Relaxed surfaces of Mg5Ag2Sb4 (I-42m)

Miller indices refer to the conventional cell with roughly a = 6.7 Å, c = 13.3 Å. A slab's termination, or an adsorbate's site, needn't be the most stable one. Unless it was free, the lattice is the bulk crystal's, which may come from another functional.

A (112) slab (6 Ag, 15 Mg and 12 Sb atoms), relaxed in r2SCAN with the first 11 atoms held:
33
Lattice="8.0955 0 0 0 9.4791 0 0 0 24.0613" pbc="T T F"
Mg 7.904 4.74 11.042
Mg 3.933 2.37 11.098
Mg 3.933 7.109 11.098
Mg 8.058 0 11.153
Sb 5.274 0 12.01
Sb 1.231 2.415 12.07
Sb 5.221 4.74 12.084
Sb 1.231 7.064 12.07
Ag 6.594 2.37 13.019
Mg 2.546 4.74 13.019
Ag 6.594 7.109 13.019
Mg 2.413 0 7.608
Sb 0.16 4.74 7.606
Mg 6.615 2.567 7.865
Mg 6.615 6.912 7.865
Sb 7.828 0 8.096
Sb 3.907 2.255 8.106
Sb 3.907 7.224 8.106
Mg 2.817 4.74 8.318
Mg 5.219 0 9.275
Ag 1.003 2.518 9.325
Ag 1.003 6.961 9.325
Mg 5.03 0 14.919
Mg 1.044 2.298 14.98
Mg 1.044 7.181 14.98
Mg 5.184 4.74 15.072
Sb 2.326 4.74 15.821
Sb 6.477 2.358 15.918
Sb 6.477 7.121 15.918
Ag 3.712 2.33 15.972
Ag 3.712 7.149 15.972
Sb 2.296 0 16.358
Mg 7.662 0 16.716

A (102) slab (10 Ag, 25 Mg and 20 Sb atoms), relaxed in r2SCAN with the first 11 atoms held:
55
Lattice="6.7028 0 0 0 18.7617 0 0 0 23.9138" pbc="T T F"
Sb 1.644 4.552 11.921
Sb 1.708 9.269 11.948
Mg 0 16.202 11.889
Mg 0 2.197 11.957
Ag 3.351 6.887 11.957
Mg 0 6.954 12.024
Mg 0 11.578 11.957
Mg 3.351 11.578 11.957
Sb 1.708 13.887 11.966
Ag 3.351 16.268 11.957
Sb 1.644 18.604 11.993
Sb 1.613 9.476 6.94
Sb 1.878 14.054 6.872
Sb 1.651 18.59 7.052
Sb 1.567 4.529 7.18
Mg 3.356 16.372 7.201
Mg 0.125 2.161 7.516
Mg 0.593 7.073 7.735
Ag 3.098 11.668 7.736
Mg 0.277 11.816 7.688
Ag 2.983 2.206 7.832
Mg 0.427 16.116 8.01
Mg 3.269 9.226 9.37
Mg 3.294 4.661 9.491
Ag 0.181 9.351 9.452
Mg 3.226 13.971 9.508
Sb 4.873 16.365 9.541
Ag 0.135 18.629 9.549
Mg 6.667 4.581 9.571
Sb 5.06 6.944 9.609
Mg 3.227 18.716 9.627
Sb 5.028 2.22 9.671
Sb 5.024 11.651 9.683
Sb 5.028 2.174 14.243
Sb 5.024 11.505 14.231
Mg 3.227 4.44 14.286
Sb 5.06 16.212 14.304
Mg 6.667 18.575 14.343
Ag 0.135 4.527 14.365
Sb 4.873 6.79 14.373
Mg 3.226 9.185 14.406
Mg 3.294 18.495 14.423
Ag 0.181 13.804 14.462
Mg 3.269 13.93 14.544
Mg 0.427 7.039 15.903
Ag 2.983 2.188 16.082
Mg 0.277 11.339 16.226
Ag 3.098 11.488 16.178
Mg 0.593 16.083 16.179
Mg 0.125 2.233 16.398
Mg 3.356 6.784 16.713
Sb 1.567 18.627 16.734
Sb 1.651 4.566 16.862
Sb 1.878 9.101 17.042
Sb 1.613 13.68 16.974

A (110) slab (6 Ag, 15 Mg and 12 Sb atoms), relaxed in r2SCAN with the first 11 atoms held:
33
Lattice="8.0955 0 0 -2.5458 7.6848 0 0 0 26.2941" pbc="T T F"
Sb 4.089 2.893 11.94
Ag 4.048 0 11.985
Mg 1.387 1.921 11.985
Ag -1.273 3.842 11.985
Mg 4.162 5.764 11.985
Sb -1.231 6.735 12.03
Mg 0 0 14.355
Mg 5.359 1.977 14.355
Sb 0.046 2.834 14.355
Mg 0.191 5.708 14.355
Sb 2.874 6.75 14.355
Sb -1.001 6.569 6.631
Sb 3.998 2.959 7.162
Mg 1.413 1.516 7.606
Mg 4.555 5.866 7.606
Ag 3.786 0.187 7.715
Ag 6.562 4.032 7.715
Mg -0.031 5.868 9.43
Mg 2.755 3.856 9.543
Mg 5.427 1.927 9.561
Sb 0.082 2.881 9.638
Sb 2.841 6.701 9.638
Sb -1.3 6.785 16.689
Mg 1.401 1.976 16.811
Ag -1.075 3.82 16.818
Mg 4.115 5.734 16.811
Ag 1.586 7.504 16.818
Sb 4.201 2.812 16.881
Mg 6.119 1.427 18.482
Mg 0.223 5.685 18.74
Mg 2.791 3.831 19.037
Sb 0.184 2.939 19.285
Sb 2.817 6.586 19.285

A (111) slab (10 Ag, 25 Mg and 20 Sb atoms), relaxed in r2SCAN with the first 18 atoms held:
55
Lattice="9.4791 0 0 -4.7396 13.9555 0 0 0 25.5447" pbc="T T F"
Sb 2.325 4.648 11.107
Sb 7.155 4.648 11.107
Mg 0 6.173 11.658
Mg -2.37 13.151 11.658
Mg 2.37 13.151 11.658
Sb 4.74 0.736 12.166
Sb 0 0.705 12.251
Mg 4.74 9.17 12.74
Ag 2.37 2.282 12.772
Ag 7.109 2.282 12.772
Mg 0 9.348 12.804
Sb -2.415 10.821 13.336
Sb 2.415 10.821 13.336
Mg 2.37 5.368 13.887
Mg 7.109 5.368 13.887
Mg 4.74 12.346 13.887
Sb 0 6.909 14.395
Sb 4.74 6.878 14.48
Sb 0 2.737 7.241
Mg 2.118 0.951 7.645
Mg 7.361 0.951 7.645
Sb 4.74 2.312 7.666
Ag 2.328 3.492 8.62
Ag 7.151 3.492 8.62
Mg 0 10.847 8.668
Sb -2.272 12.391 8.78
Sb 2.272 12.391 8.78
Mg 4.74 11.245 8.974
Mg 4.74 0.105 9.432
Sb 4.74 8.626 9.712
Mg 2.533 7.056 9.812
Mg 6.946 7.056 9.812
Sb 0 8.352 9.822
Mg 0 2.918 10.314
Mg 4.74 3.133 10.531
Ag -2.313 10.005 10.695
Ag 2.313 10.005 10.695
Mg 4.74 1.391 14.985
Mg 0 1.536 15.064
Ag -2.292 8.602 15.18
Ag 2.292 8.602 15.18
Sb 2.37 3.086 15.576
Sb 7.109 3.086 15.576
Mg 4.74 4.431 15.906
Mg -2.244 11.492 16.219
Mg 2.244 11.492 16.219
Ag 2.374 0.416 16.376
Ag 7.105 0.416 16.376
Sb 4.74 12.943 16.639
Mg 4.74 8.628 16.847
Mg 0 7.869 17.017
Sb 0 13.204 17.145
Sb -2.275 9.15 17.992
Sb 2.275 9.15 17.992
Mg 0 10.739 18.321
